Relaxed structures: Fm-3m Al(110) on Fddd Sc2Te3(001)

9 cells of Al(110) on 2 of Sc2Te3(001), with [1-1-4] along [100]; the film is strained by −2.1% and −2.1% in the plane and +2.3% along its normal. The learned potential PET-MAD placed the film on the substrate, for up to three pairs of terminations. DFT then relaxed up to 6 Å on each side of the interface, with the rest of the substrate held and the rest of the film rigid, and the same atoms of each slab alone.

The strained slab of Fm-3m Al(110) alone (Al81), relaxed in r2SCAN+rVV10:
81
Lattice="-4.7678 6.7459 0 -9.5447 -6.7459 0 0 0 25.6" pbc="T T F"
Al -7.736 -5.232 7.077
Al -11.444 -2.235 7.077
Al -8.793 -1.485 7.077
Al -6.143 -0.736 7.077
Al -3.492 0.014 7.077
Al -0.842 0.764 7.077
Al -9.852 2.263 7.077
Al -7.202 3.013 7.077
Al -4.551 3.762 7.077
Al -9.59 -3.733 8.476
Al -6.939 -2.984 8.476
Al -4.288 -2.234 8.475
Al -13.299 -0.735 8.475
Al -10.649 0.015 8.475
Al -7.998 0.764 8.475
Al -5.347 1.514 8.475
Al -2.696 2.263 8.475
Al -6.406 5.261 8.475
Al -7.736 -5.232 9.934
Al -11.445 -2.234 9.934
Al -8.794 -1.484 9.934
Al -6.144 -0.735 9.934
Al -3.493 0.015 9.934
Al -0.842 0.764 9.934
Al -9.853 2.264 9.934
Al -7.202 3.013 9.934
Al -4.551 3.763 9.934
Al -9.591 -3.732 11.365
Al -6.94 -2.983 11.365
Al -4.289 -2.233 11.365
Al -13.3 -0.734 11.365
Al -10.649 0.016 11.365
Al -7.998 0.765 11.365
Al -5.348 1.515 11.365
Al -2.697 2.264 11.365
Al -6.406 5.262 11.365
Al -7.736 -5.231 12.797
Al -11.445 -2.232 12.797
Al -8.795 -1.483 12.797
Al -6.144 -0.733 12.797
Al -3.493 0.016 12.797
Al -0.842 0.766 12.797
Al -9.853 2.265 12.797
Al -7.202 3.014 12.797
Al -4.552 3.764 12.797
Al -9.59 -3.732 14.257
Al -6.939 -2.983 14.257
Al -4.288 -2.233 14.257
Al -13.299 -0.734 14.257
Al -10.649 0.015 14.257
Al -7.998 0.765 14.257
Al -5.347 1.514 14.257
Al -2.696 2.264 14.257
Al -6.405 5.262 14.257
Al -7.736 -5.231 15.664
Al -11.445 -2.232 15.664
Al -8.794 -1.483 15.664
Al -6.143 -0.733 15.664
Al -3.493 0.016 15.664
Al -0.842 0.766 15.664
Al -9.853 2.265 15.664
Al -7.202 3.014 15.664
Al -4.551 3.764 15.664
Al -9.591 -3.733 17.138
Al -6.941 -2.984 17.138
Al -4.29 -2.234 17.138
Al -13.301 -0.735 17.138
Al -10.65 0.015 17.138
Al -7.999 0.764 17.138
Al -5.348 1.514 17.138
Al -2.698 2.263 17.138
Al -6.407 5.261 17.138
Al -7.737 -5.231 18.515
Al -11.446 -2.233 18.515
Al -8.795 -1.484 18.515
Al -6.145 -0.734 18.515
Al -3.494 0.016 18.515
Al -0.843 0.765 18.515
Al -9.854 2.264 18.515
Al -7.203 3.014 18.515
Al -4.552 3.763 18.515
